Relaxed point defects in Y2Ge2O7 (Fd-3m)

Each is one defect in a periodic cell, named by the atoms that it adds and removes. Nearby atoms may have rearranged, and its site needn't be the most stable one. Unless it was free, the lattice is the bulk crystal's, which may come from another functional.

One Y vacancy (Ge16O56Y15, charge -3), loosely relaxed in r2SCAN:
87
Lattice="0 9.915 0 -9.915 0 0 0 0 9.915" pbc="T T T"
Y -2.365 7.55 0.067
O -1.254 3.737 0.749
O -6.177 8.66 0.75
O -8.699 1.216 1.211
O -5.726 1.229 1.224
O -3.747 3.27 1.231
O -8.686 4.189 1.225
O -6.645 6.168 1.231
O -3.699 6.216 1.226
O -1.844 1.333 1.33
O -0.75 6.18 1.254
O -8.581 8.07 1.33
O -3.735 9.164 1.254
O -6.203 3.712 1.716
O -1.331 8.583 1.846
Y -0.068 2.37 2.365
Y -7.546 9.845 2.366
Ge -2.476 0.001 2.474
Ge -4.98 2.473 2.469
Ge -7.442 4.935 2.469
Y -2.472 4.96 2.47
Ge -9.912 7.439 2.474
Y -4.955 7.442 2.471
O -3.747 1.235 3.266
O -8.679 6.167 3.266
O -1.254 0.752 3.732
O -6.203 1.718 3.707
O -8.196 3.711 3.707
O -4.193 3.72 3.716
O -1.228 3.703 3.697
O -6.194 5.721 3.716
O -1.232 6.648 3.746
O -9.162 8.661 3.732
O -6.213 8.684 3.699
O -3.266 8.682 3.746
O -8.686 1.229 4.185
O -3.716 6.197 4.193
Ge -7.442 2.472 4.931
Ge -9.913 0.001 4.955
Y -4.956 0 4.955
Y -2.47 2.475 4.952
Y -9.912 4.96 4.956
Ge -4.956 4.959 4.955
Y -7.441 7.442 4.956
Ge -2.47 7.445 4.979
O -6.194 3.719 5.716
O -1.226 8.689 5.724
O -6.645 1.234 6.164
O -3.699 1.234 6.212
O -0.751 1.257 6.177
O -8.68 3.269 6.164
O -3.717 4.195 6.194
O -8.682 6.215 6.213
O -5.718 6.197 6.194
O -1.715 6.206 6.202
O -3.709 8.199 6.202
O -8.658 9.164 6.177
O -1.232 3.75 6.645
O -6.165 8.683 6.645
Ge -7.437 0.001 7.436
Ge -9.913 2.478 7.436
Y -4.959 2.478 7.442
Y -7.439 4.958 7.44
Ge -2.47 4.983 7.441
Ge -4.931 7.445 7.441
Y -2.364 0.073 7.546
Y -9.844 7.549 7.546
O -8.581 1.333 8.066
O -3.709 6.206 8.195
O -1.331 1.848 8.581
O -8.068 8.584 8.581
O -6.177 0.752 8.656
O -9.163 3.738 8.656
O -6.215 3.702 8.683
O -3.265 3.749 8.679
O -1.226 5.728 8.685
O -6.165 6.649 8.679
O -4.186 8.688 8.685
O -1.212 8.703 8.7
O -3.734 1.257 9.16
O -8.657 6.181 9.161
Y -7.545 2.368 9.841
Ge -4.956 0.001 9.912
Ge -2.476 2.477 9.914
Ge -9.913 4.959 9.913
Y -4.958 4.957 9.911
Ge -7.436 7.439 9.913

One Y vacancy (Ge16O56Y15, charge -2, atomic moments summing to 0.9 μB), loosely relaxed in r2SCAN:
87
Lattice="0 9.915 0 -9.915 0 0 0 0 9.915" pbc="T T T"
Y -2.375 7.539 0.056
O -1.255 3.733 0.751
O -6.181 8.66 0.751
O -8.703 1.211 1.208
O -5.725 1.23 1.226
O -3.742 3.261 1.234
O -8.684 4.189 1.226
O -6.653 6.173 1.234
O -3.7 6.215 1.225
O -1.84 1.324 1.319
O -0.75 6.185 1.255
O -8.59 8.074 1.319
O -3.729 9.165 1.255
O -6.201 3.713 1.717
O -1.316 8.598 1.836
Y -0.052 2.379 2.376
Y -7.535 9.863 2.377
Ge -2.486 0.002 2.487
Ge -4.981 2.471 2.474
Ge -7.443 4.933 2.474
Y -2.475 4.962 2.474
Ge -9.913 7.428 2.487
Y -4.953 7.439 2.475
O -3.743 1.237 3.261
O -8.677 6.172 3.26
O -1.255 0.754 3.728
O -6.205 1.716 3.708
O -8.199 3.71 3.708
O -4.195 3.718 3.715
O -1.228 3.704 3.7
O -6.196 5.719 3.715
O -1.237 6.654 3.74
O -9.16 8.66 3.728
O -6.211 8.686 3.7
O -3.26 8.678 3.74
O -8.686 1.229 4.186
O -3.716 6.199 4.196
Ge -7.441 2.473 4.93
Ge -9.913 0.001 4.955
Y -4.955 0.002 4.957
Y -2.476 2.476 4.956
Y -9.911 4.961 4.957
Ge -4.956 4.958 4.955
Y -7.438 7.438 4.956
Ge -2.47 7.444 4.98
O -6.196 3.719 5.714
O -1.226 8.689 5.724
O -6.652 1.24 6.17
O -3.7 1.231 6.211
O -0.751 1.258 6.181
O -8.675 3.262 6.17
O -3.715 4.2 6.195
O -8.683 6.214 6.211
O -5.715 6.199 6.195
O -1.714 6.207 6.202
O -3.707 8.201 6.201
O -8.657 9.164 6.181
O -1.234 3.745 6.648
O -6.169 8.68 6.649
Ge -7.425 0.001 7.423
Ge -9.914 2.489 7.423
Y -4.958 2.477 7.433
Y -7.438 4.957 7.434
Ge -2.468 4.984 7.437
Ge -4.931 7.447 7.437
Y -2.378 0.057 7.532
Y -9.858 7.536 7.531
O -8.595 1.319 8.074
O -3.71 6.204 8.193
O -1.321 1.843 8.591
O -8.072 8.594 8.591
O -6.182 0.753 8.655
O -9.161 3.732 8.655
O -6.211 3.703 8.685
O -3.259 3.745 8.676
O -1.227 5.729 8.684
O -6.17 6.656 8.676
O -4.186 8.687 8.684
O -1.209 8.705 8.701
O -3.731 1.258 9.16
O -8.657 6.184 9.16
Ge -4.956 0.001 9.912
Y -7.537 2.377 9.855
Ge -2.485 2.488 9.912
Ge -9.913 4.959 9.913
Y -4.955 4.959 9.913
Ge -7.426 7.43 9.912

One Ge vacancy (Ge15O56Y16, charge -4), loosely relaxed in r2SCAN:
87
Lattice="0 9.915 0 -9.915 0 0 0 0 9.915" pbc="T T T"
Y -9.913 0.001 0.001
Ge -4.956 0 0
Y -7.422 2.492 0.001
Ge -2.481 2.482 0
Ge -9.914 4.957 0
Y -4.956 4.958 0.001
Ge -7.432 7.433 0
Y -2.492 7.422 0
O -1.215 3.697 0.771
O -6.217 8.698 0.77
O -8.675 1.239 1.238
O -5.719 1.243 1.244
O -1.709 1.238 1.239
O -3.748 3.214 1.17
O -8.671 4.194 1.244
O -6.7 6.166 1.17
O -3.723 6.192 1.219
O -0.769 6.217 1.217
O -8.676 8.206 1.239
O -3.697 9.145 1.217
O -6.197 3.716 1.72
O -1.237 8.677 1.71
Y -7.423 0.002 2.491
Ge -2.481 0 2.482
Y -9.912 2.49 2.491
Ge -4.927 2.495 2.496
Ge -7.419 4.987 2.496
Ge 0.001 7.433 2.482
Y -2.609 4.959 2.605
Y -4.956 7.306 2.607
O -3.749 1.169 3.215
O -8.744 6.165 3.215
O -4.047 3.616 3.616
O -6.299 5.865 3.616
O -1.215 0.77 3.697
O -6.198 1.718 3.716
O -8.196 3.716 3.716
O -1.22 3.723 3.724
O -1.169 6.7 3.75
O -9.144 8.698 3.697
O -6.19 8.696 3.723
O -3.214 8.745 3.75
O -3.615 6.299 4.05
O -8.671 1.243 4.194
Ge -2.494 7.419 4.928
Ge -9.914 0 4.958
Y -4.956 0 4.959
Ge -7.419 2.495 4.987
Y -2.609 2.605 4.96
Y -9.914 4.958 4.959
Y -7.306 7.308 4.957
O -1.242 8.672 5.721
O -6.298 3.615 5.866
O -6.7 1.17 6.165
O -3.723 1.219 6.192
O -0.769 1.217 6.218
O -8.744 3.214 6.165
O -8.693 6.192 6.192
O -1.718 6.199 6.199
O -3.715 8.196 6.199
O -8.697 9.144 6.218
O -3.615 4.049 6.299
O -5.865 6.299 6.299
O -1.168 3.75 6.701
O -6.164 8.746 6.701
Y -4.956 2.607 7.307
Y -7.305 4.957 7.308
Ge -7.432 0 7.433
Y -2.491 0 7.423
Ge 0.001 2.482 7.433
Ge -2.494 4.928 7.42
Ge -4.987 7.42 7.419
Y 0 7.423 7.423
O -8.676 1.238 8.206
O -3.716 6.199 8.195
O -6.216 0.77 8.698
O -1.237 1.709 8.677
O -9.143 3.698 8.698
O -6.19 3.723 8.696
O -3.214 3.75 8.745
O -1.242 5.721 8.672
O -6.165 6.7 8.745
O -8.205 8.677 8.677
O -4.193 8.672 8.672
O -1.239 8.676 8.677
O -3.696 1.217 9.145
O -8.697 6.218 9.145

One Ge vacancy (Ge15O56Y16, charge -3, atomic moments summing to 0.9 μB), loosely relaxed in r2SCAN:
87
Lattice="0 9.915 0 -9.915 0 0 0 0 9.915" pbc="T T T"
Y -9.913 0.001 0.001
Ge -4.956 0 0
Ge -2.479 2.479 0
Ge -9.914 4.957 0
Y -4.958 4.957 -0.001
Ge -7.434 7.435 0
Y -2.489 7.426 0.002
O -1.22 3.701 0.767
O -6.213 8.694 0.767
O -8.675 1.239 1.238
O -5.721 1.243 1.244
O -1.708 1.24 1.239
O -3.74 3.222 1.184
O -8.67 4.192 1.244
O -6.692 6.174 1.184
O -3.722 6.192 1.219
O -0.766 6.214 1.221
O -8.674 8.206 1.239
O -3.7 9.148 1.221
O -6.192 3.721 1.727
O -1.237 8.677 1.71
Y -7.425 0 2.489
Ge -2.478 0.001 2.479
Y -9.914 2.489 2.488
Ge -4.937 2.489 2.491
Ge -7.425 4.977 2.49
Ge -9.913 7.436 2.479
Y -2.576 4.962 2.581
Y -4.953 7.336 2.581
O -3.741 1.182 3.221
O -8.731 6.173 3.221
O -4.042 3.619 3.622
O -6.295 5.871 3.621
O -1.218 0.768 3.701
O -6.193 1.724 3.721
O -8.19 3.72 3.721
O -1.219 3.722 3.722
O -1.178 6.695 3.742
O -9.146 8.695 3.701
O -6.192 8.694 3.722
O -3.219 8.736 3.742
O -3.617 6.297 4.045
O -8.671 1.243 4.193
Ge -2.489 7.425 4.936
Ge -9.913 0 4.958
Y -4.957 0 4.958
Ge -7.425 2.489 4.979
Y -2.573 2.573 4.956
Y -9.913 4.958 4.958
Y -7.338 7.339 4.959
O -1.243 8.672 5.722
O -6.296 3.618 5.87
O -6.695 1.179 6.173
O -3.722 1.221 6.193
O -0.767 1.219 6.214
O -8.735 3.22 6.173
O -8.693 6.192 6.193
O -1.724 6.194 6.194
O -3.72 8.191 6.194
O -8.694 9.146 6.215
O -3.62 4.044 6.292
O -5.872 6.297 6.295
O -1.183 3.741 6.694
O -6.172 8.734 6.695
Y -4.963 2.576 7.336
Y -7.334 4.954 7.335
Ge -7.435 -0.001 7.436
Y -2.489 0 7.426
Ge 0 2.479 7.436
Ge -2.489 4.939 7.424
Y -9.913 7.425 7.426
Ge -4.976 7.426 7.425
O -8.676 1.238 8.206
O -3.721 6.193 8.189
O -6.213 0.767 8.695
O -1.239 1.709 8.676
O -9.148 3.701 8.694
O -6.192 3.722 8.696
O -3.222 3.74 8.73
O -1.243 5.723 8.671
O -6.173 6.694 8.732
O -8.205 8.675 8.676
O -4.191 8.671 8.672
O -1.238 8.676 8.677
O -3.701 1.22 9.148
O -8.693 6.214 9.148
Y -7.425 2.489 9.914

One interstitial Y atom (Ge16O56Y17, charge +3), loosely relaxed in r2SCAN:
89
Lattice="0 9.915 0 -9.915 0 0 0 0 9.915" pbc="T T T"
Y -7.433 2.481 0.016
Ge -2.479 2.514 0
Ge -7.4 7.435 -0.001
O -1.248 3.777 0.711
O -6.138 8.667 0.712
O -0.666 6.294 1.14
O -3.62 9.249 1.14
O -5.728 1.163 1.233
O -8.752 4.185 1.233
O -3.677 6.238 1.196
O -8.669 1.244 1.252
O -1.719 1.317 1.255
O -3.801 3.309 1.322
O -6.606 6.114 1.322
O -8.598 8.195 1.255
O -1.186 8.727 1.678
O -6.383 3.533 1.865
Y -2.058 5.117 2.318
Y -4.798 7.857 2.317
Ge -2.401 0.035 2.462
Ge -4.998 2.236 2.52
Y -0.015 2.413 2.524
Ge -7.678 4.915 2.519
Y -4.942 4.974 2.462
Ge -9.879 7.513 2.462
Y -7.5 9.898 2.524
O -3.712 1.162 3.25
O -8.752 6.202 3.249
O -1.229 0.769 3.726
O -1.273 3.739 3.697
O -1.247 6.723 3.659
O -6.175 8.64 3.697
O -9.145 8.684 3.725
O -3.19 8.667 3.658
O -6.24 1.607 3.762
O -8.308 3.674 3.762
O -4.343 3.532 3.903
O -6.383 5.571 3.904
O -3.8 6.114 4.125
O -8.693 1.221 4.215
Ge -2.478 7.436 4.922
Ge -7.471 2.443 4.993
Y -2.495 2.48 4.955
Y -0.015 4.911 5.023
Y -7.434 7.419 4.954
Y -5.005 9.897 5.022
Ge -0.004 9.91 4.977
Ge -4.998 4.917 5.198
O -1.245 8.67 5.699
O -6.239 3.674 5.827
O -1.718 6.181 6.119
O -3.734 8.196 6.119
O -6.694 1.22 6.215
O -3.732 1.244 6.19
O -0.768 1.235 6.2
O -8.694 3.22 6.216
O -8.67 6.183 6.191
O -8.68 9.146 6.201
O -3.711 4.186 6.271
O -5.729 6.203 6.273
O -1.23 3.709 6.666
O -6.205 8.684 6.667
Y -2.436 0.042 7.394
Ge -0.005 2.456 7.442
Ge -2.401 4.972 7.399
Y -9.873 7.478 7.394
Ge -4.942 7.513 7.4
Ge -7.458 9.908 7.442
Y -5.004 2.414 7.452
Y -7.5 4.91 7.452
O -3.619 6.295 8.101
O -8.68 1.235 8.204
O -1.187 5.756 8.623
O -4.157 8.728 8.623
O -1.193 8.721 8.63
O -6.205 0.77 8.666
O -1.246 1.735 8.681
O -9.145 3.709 8.665
O -6.176 3.738 8.708
O -3.19 3.777 8.682
O -6.137 6.724 8.683
O -8.179 8.668 8.681
O -3.735 1.316 9.155
O -8.598 6.179 9.155
Y -4.798 5.116 9.492
Ge -4.943 0.036 9.837
Ge -9.879 4.971 9.837
Y -2.403 7.511 9.839
Y -9.872 0.042 9.873

One interstitial Y atom (Ge16O56Y17, charge +2, atomic moments summing to 0.9 μB), loosely relaxed in r2SCAN:
89
Lattice="0 9.915 0 -9.915 0 0 0 0 9.915" pbc="T T T"
Y -7.429 2.485 0.025
Ge -2.481 2.523 0.002
Ge -7.392 7.433 0.002
O -1.241 3.78 0.713
O -6.134 8.673 0.713
O -0.667 6.3 1.133
O -3.614 9.247 1.133
O -5.732 1.158 1.225
O -8.757 4.182 1.225
O -3.675 6.24 1.197
O -8.67 1.244 1.255
O -1.712 1.316 1.255
O -3.787 3.332 1.305
O -6.583 6.127 1.305
O -8.599 8.202 1.255
O -1.185 8.729 1.672
O -6.388 3.526 1.875
Y -2.059 5.123 2.313
Y -4.791 7.855 2.313
Ge -2.397 0.034 2.462
Ge -5 2.226 2.521
Y -0.016 2.416 2.528
Ge -7.688 4.914 2.521
Y -4.948 4.967 2.48
Ge -9.88 7.517 2.462
Y -7.498 9.897 2.528
O -3.704 1.155 3.252
O -8.759 6.21 3.252
O -1.227 0.772 3.729
O -1.281 3.741 3.695
O -1.24 6.723 3.656
O -6.173 8.632 3.695
O -9.143 8.687 3.729
O -3.191 8.675 3.656
O -6.249 1.588 3.771
O -8.326 3.665 3.771
O -4.347 3.518 3.908
O -6.397 5.567 3.908
O -3.781 6.134 4.107
O -8.699 1.215 4.216
Ge -2.478 7.435 4.914
Ge -7.477 2.437 4.999
Y -2.502 2.483 4.951
Y -0.016 4.908 5.021
Y -7.432 7.412 4.951
Y -5.007 9.897 5.02
Ge -0.006 9.908 4.98
Ge -4.999 4.915 5.2
O -1.244 8.67 5.704
O -6.247 3.667 5.842
O -1.711 6.18 6.121
O -3.734 8.204 6.121
O -6.695 1.215 6.221
O -3.734 1.244 6.191
O -0.771 1.233 6.203
O -8.699 3.22 6.221
O -8.67 6.181 6.192
O -8.681 9.143 6.203
O -3.703 4.184 6.272
O -5.73 6.211 6.272
O -1.228 3.705 6.664
O -6.209 8.686 6.664
Y -2.438 0.041 7.394
Ge -0.007 2.455 7.444
Ge -2.399 4.972 7.399
Y -9.873 7.476 7.394
Ge -4.942 7.515 7.399
Ge -7.459 9.907 7.444
Y -5.008 2.419 7.453
Y -7.495 4.907 7.453
O -3.612 6.303 8.101
O -8.681 1.233 8.208
O -1.186 5.76 8.621
O -4.154 8.728 8.621
O -1.192 8.722 8.63
O -6.209 0.772 8.663
O -1.246 1.732 8.682
O -9.142 3.706 8.663
O -6.176 3.738 8.716
O -3.194 3.779 8.675
O -6.135 6.72 8.675
O -8.182 8.668 8.682
O -3.735 1.315 9.148
O -8.599 6.179 9.148
Y -4.795 5.12 9.492
Ge -4.943 0.035 9.834
Ge -9.879 4.971 9.834
Y -2.403 7.511 9.837
Y -9.872 0.043 9.874

One interstitial Ge atom (Ge17O56Y16, charge +4), loosely relaxed in r2SCAN:
89
Lattice="0 9.915 0 -9.915 0 0 0 0 9.915" pbc="T T T"
O -1.241 3.718 0.735
O -6.196 8.677 0.74
O -8.673 1.24 1.236
O -5.721 1.208 1.2
O -1.725 1.246 1.24
O -3.681 3.251 1.19
O -8.714 4.186 1.195
O -6.665 6.232 1.206
O -3.72 6.193 1.235
O -0.754 6.19 1.242
O -8.667 8.192 1.244
O -3.722 9.159 1.24
O -1.238 8.675 1.689
O -6.198 3.721 1.826
Ge -4.731 2.266 2.259
Ge -7.656 5.166 2.256
Y -0.067 2.44 2.433
Y -2.407 4.998 2.431
Y -4.916 7.505 2.432
Y -7.471 9.853 2.436
Ge -0.031 7.47 2.465
Ge -2.443 9.879 2.465
O -3.679 1.197 3.241
O -8.704 6.233 3.245
O -1.238 0.743 3.713
O -6.2 1.818 3.715
O -8.087 3.723 3.707
Ge -6.197 3.705 3.716
O -4.307 3.7 3.699
O -1.24 3.719 3.714
O -6.179 5.598 3.726
O -1.235 6.694 3.714
O -9.171 8.676 3.715
O -6.195 8.672 3.716
O -3.219 8.673 3.714
O -8.712 1.206 4.189
O -3.677 6.23 4.18
Y -2.417 2.441 4.988
Y -0.067 4.998 4.993
Y -7.478 7.507 4.995
Ge -2.442 7.471 4.961
Y -4.916 9.849 4.99
Ge -0.037 9.88 4.962
Ge -7.653 2.262 5.178
Ge -4.751 5.186 5.166
O -6.203 3.708 5.604
O -1.239 8.676 5.742
O -6.669 1.199 6.233
O -3.72 1.242 6.191
O -0.755 1.245 6.188
O -8.717 3.248 6.229
O -3.69 4.194 6.22
O -8.674 6.196 6.192
O -5.732 6.235 6.235
O -1.725 6.192 6.186
O -3.726 8.188 6.186
O -8.671 9.162 6.19
O -1.246 3.717 6.685
O -6.197 8.677 6.69
Y -0.009 7.441 7.443
Y -2.473 9.906 7.441
Y -4.921 2.442 7.498
Ge -0.039 2.472 7.467
Y -7.476 4.997 7.504
Ge -2.447 4.968 7.463
Ge -4.95 7.473 7.47
Ge -7.444 9.877 7.472
O -8.671 1.245 8.184
O -3.726 6.192 8.185
O -6.197 0.744 8.674
O -1.24 1.69 8.67
O -9.175 3.719 8.669
O -6.197 3.719 8.671
O -3.223 3.717 8.664
O -1.241 5.744 8.671
O -6.198 6.696 8.676
O -8.225 8.675 8.674
O -4.171 8.677 8.672
O -1.24 8.677 8.672
O -3.724 1.246 9.154
O -8.67 6.191 9.158
Y -7.475 2.442 9.844
Y -4.919 4.997 9.839
Ge -2.443 2.47 9.871
Ge -0.036 4.967 9.875
Y -2.471 7.444 9.904
Ge -7.446 7.471 9.88
Ge -4.947 9.882 9.878
Y -0.008 9.906 9.906

One interstitial Ge atom (Ge17O56Y16, charge +2), loosely relaxed in r2SCAN:
89
Lattice="0 9.915 0 -9.915 0 0 0 0 9.915" pbc="T T T"
O -1.294 3.664 0.678
O -6.205 8.667 0.738
O -1.885 1.147 1.133
O -3.813 3.071 1.126
O -5.805 1.221 1.206
O -6.674 6.202 1.224
O -8.67 8.199 1.224
O -3.736 9.07 1.205
O -8.731 1.271 1.255
O -8.709 4.221 1.271
O -3.686 6.142 1.256
O -0.738 6.166 1.271
O -6.265 3.741 1.665
O -1.215 8.609 1.666
Ge -2.588 2.378 2.36
Y -4.994 7.398 2.442
Y -7.476 9.879 2.443
Ge -5.226 2.481 2.468
Ge -7.438 5.009 2.476
Ge -9.864 7.436 2.476
Ge -2.475 9.653 2.467
Y -9.746 2.618 2.602
Y -2.338 5.133 2.605
O -3.814 1.146 3.054
O -8.638 6.235 3.265
O -4.266 3.663 3.647
O -1.295 0.694 3.652
O -6.267 1.679 3.726
O -8.126 3.761 3.746
O -6.167 5.731 3.699
O -1.195 6.748 3.747
O -3.276 8.608 3.725
O -9.142 8.706 3.699
O -6.177 8.695 3.681
O -1.053 3.905 3.889
O -8.71 1.286 4.206
O -3.672 6.165 4.206
Ge -0.004 0.006 4.94
Ge -4.952 4.953 4.939
Ge -7.439 2.491 4.993
Ge -2.466 7.436 4.993
Y -7.387 7.485 4.972
Y -4.96 9.912 4.954
Y -2.334 2.618 5.115
Y -9.797 5.072 5.055
O -6.168 3.714 5.716
O -1.243 8.705 5.718
O -3.686 1.271 6.125
O -3.672 4.219 6.148
O -6.674 1.24 6.187
O -0.737 1.285 6.152
O -8.639 3.28 6.219
O -5.693 6.198 6.182
O -1.677 6.234 6.219
O -3.717 8.199 6.187
O -8.674 9.179 6.183
O -8.573 6.3 6.284
O -1.195 3.761 6.733
O -6.184 8.688 6.657
Ge -9.864 2.492 7.421
Y -4.993 2.459 7.381
Ge -2.466 5.008 7.419
Ge -4.961 7.436 7.42
Ge -7.436 9.912 7.42
Y -2.5 9.879 7.383
Y -7.389 4.988 7.469
Y -9.886 7.484 7.469
O -8.67 1.24 8.183
O -3.718 6.201 8.183
O -1.216 1.68 8.595
O -3.277 3.741 8.592
O -6.204 0.753 8.651
O -9.14 3.715 8.689
O -6.177 3.697 8.68
O -1.243 5.732 8.689
O -6.186 6.673 8.671
O -8.199 8.687 8.671
O -4.204 8.667 8.652
O -1.26 8.695 8.681
O -3.735 1.22 9.053
O -8.675 6.198 9.165
Ge -2.476 2.482 9.635
Y -7.475 2.457 9.863
Y -4.958 4.97 9.899
Ge -0.004 4.954 9.906
Ge -7.437 7.436 9.896
Y -2.5 7.398 9.864
Y -9.902 9.912 9.897
Ge -4.978 9.894 9.88

One interstitial Ge atom (Ge17O56Y16, charge +3, atomic moments summing to 0.9 μB), loosely relaxed in r2SCAN:
89
Lattice="0 9.915 0 -9.915 0 0 0 0 9.915" pbc="T T T"
O -1.302 3.657 0.729
O -6.199 8.673 0.741
O -5.776 1.233 1.218
O -1.849 1.196 1.181
O -8.704 1.253 1.237
O -3.765 3.108 1.176
O -6.676 6.209 1.222
O -3.704 6.169 1.238
O -8.663 8.197 1.222
O -3.724 9.098 1.218
O -8.699 4.222 1.264
O -0.735 6.176 1.263
O -6.255 3.748 1.666
O -1.209 8.62 1.666
Ge -2.587 2.378 2.362
Y -5.005 7.411 2.439
Y -7.462 9.867 2.44
Ge -5.225 2.496 2.481
Ge -7.434 5.014 2.471
Ge -9.858 7.44 2.471
Ge -2.461 9.651 2.481
Y -9.67 2.594 2.579
Y -2.361 5.207 2.58
O -3.766 1.192 3.092
O -8.649 6.224 3.259
O -1.303 0.744 3.644
O -4.213 3.655 3.64
O -6.256 1.681 3.731
O -8.136 3.76 3.744
O -6.162 5.72 3.692
O -1.197 6.738 3.744
O -3.277 8.618 3.731
O -9.152 8.711 3.692
O -6.186 8.686 3.698
O -1.164 3.793 3.779
O -8.699 1.279 4.207
O -3.679 6.174 4.207
Ge -9.913 0.008 4.946
Ge -4.95 4.96 4.946
Ge -7.434 2.486 4.998
Y -9.849 5.022 5.006
Ge -2.471 7.44 4.998
Y -7.409 7.464 4.969
Y -4.978 9.894 4.989
Y -2.361 2.594 5.192
O -6.162 3.708 5.705
O -1.25 8.71 5.706
O -6.677 1.238 6.194
O -3.704 1.253 6.153
O -0.735 1.277 6.162
O -8.649 3.275 6.208
O -3.679 4.222 6.159
O -8.632 6.24 6.224
O -5.706 6.197 6.182
O -1.682 6.223 6.208
O -3.72 8.196 6.194
O -8.675 9.166 6.182
O -1.197 3.76 6.723
O -6.191 8.682 6.659
Ge -9.858 2.486 7.425
Y -5.004 2.455 7.395
Y -7.41 4.985 7.448
Ge -2.471 5.014 7.424
Ge -4.966 7.437 7.421
Y -9.889 7.463 7.448
Ge -7.435 9.907 7.421
Y -2.503 9.868 7.396
O -8.663 1.238 8.181
O -3.72 6.209 8.181
O -1.21 1.682 8.604
O -3.276 3.747 8.602
O -6.199 0.756 8.657
O -9.152 3.709 8.695
O -6.186 3.713 8.671
O -1.249 5.721 8.695
O -6.191 6.675 8.665
O -8.198 8.681 8.666
O -4.201 8.673 8.657
O -1.244 8.686 8.671
O -3.723 1.233 9.082
O -8.675 6.197 9.151
Ge -2.461 2.497 9.635
Y -7.462 2.455 9.852
Ge -9.913 4.96 9.909
Y -4.978 5.004 9.879
Ge -7.435 7.437 9.891
Y -2.502 7.412 9.852
Y -9.868 9.893 9.878
Ge -4.97 9.902 9.886

One interstitial Ge atom (Ge17O56Y16, charge +1, atomic moments summing to 0.9 μB), loosely relaxed in r2SCAN:
89
Lattice="0 9.915 0 -9.915 0 0 0 0 9.915" pbc="T T T"
O -1.272 3.685 0.687
O -6.211 8.661 0.738
O -1.882 1.141 1.12
O -3.818 3.075 1.117
O -5.821 1.215 1.198
O -6.671 6.206 1.224
O -8.667 8.202 1.224
O -3.742 9.053 1.198
O -8.735 1.272 1.255
O -8.705 4.224 1.273
O -3.685 6.137 1.256
O -0.734 6.17 1.273
O -6.276 3.751 1.663
O -1.206 8.599 1.664
Ge -2.608 2.354 2.336
Y -4.99 7.399 2.44
Y -7.473 9.882 2.441
Ge -5.236 2.489 2.477
Ge -7.439 5.011 2.477
Ge -9.861 7.435 2.477
Ge -2.468 9.639 2.477
Y -9.759 2.617 2.6
Y -2.34 5.117 2.601
O -3.82 1.137 3.055
O -8.636 6.237 3.271
O -1.275 0.699 3.673
O -6.276 1.673 3.737
O -4.259 3.683 3.671
O -8.132 3.764 3.747
O -6.171 5.739 3.702
O -1.193 6.742 3.748
O -3.283 8.597 3.737
O -9.134 8.703 3.702
O -6.177 8.695 3.683
O -1.056 3.902 3.89
O -8.706 1.291 4.207
O -3.667 6.167 4.207
Ge -0.002 0.012 4.941
Ge -4.946 4.955 4.941
Y -4.955 0.002 4.951
Ge -7.44 2.493 4.996
Ge -2.464 7.433 4.996
Y -7.389 7.484 4.972
Y -2.34 2.615 5.103
Y -9.8 5.071 5.052
O -6.171 3.717 5.725
O -1.24 8.702 5.725
O -3.684 1.272 6.12
O -6.672 1.241 6.192
O -0.734 1.29 6.154
O -8.638 3.289 6.221
O -3.667 4.224 6.152
O -5.694 6.2 6.184
O -1.668 6.235 6.221
O -3.717 8.201 6.192
O -8.672 9.179 6.184
O -8.574 6.3 6.284
O -1.195 3.762 6.729
O -6.187 8.686 6.653
Ge -9.862 2.493 7.419
Y -4.988 2.454 7.381
Ge -2.464 5.01 7.418
Ge -4.96 7.436 7.42
Ge -7.437 9.913 7.42
Y -2.504 9.884 7.383
Y -7.389 4.987 7.47
Y -9.887 7.485 7.47
O -8.666 1.242 8.186
O -3.716 6.207 8.185
O -6.212 0.752 8.646
O -1.205 1.675 8.583
O -3.283 3.752 8.582
O -4.206 8.66 8.646
O -9.134 3.717 8.688
O -6.177 3.695 8.679
O -1.241 5.738 8.688
O -6.187 6.668 8.669
O -8.205 8.686 8.669
O -1.263 8.695 8.679
O -3.742 1.214 9.035
O -8.674 6.199 9.162
Ge -2.468 2.49 9.622
Y -9.912 0 9.9
Y -7.473 2.455 9.866
Y -4.956 4.961 9.901
Ge -0.003 4.955 9.911
Ge -7.437 7.436 9.896
Y -2.502 7.4 9.866
Ge -4.982 9.89 9.875
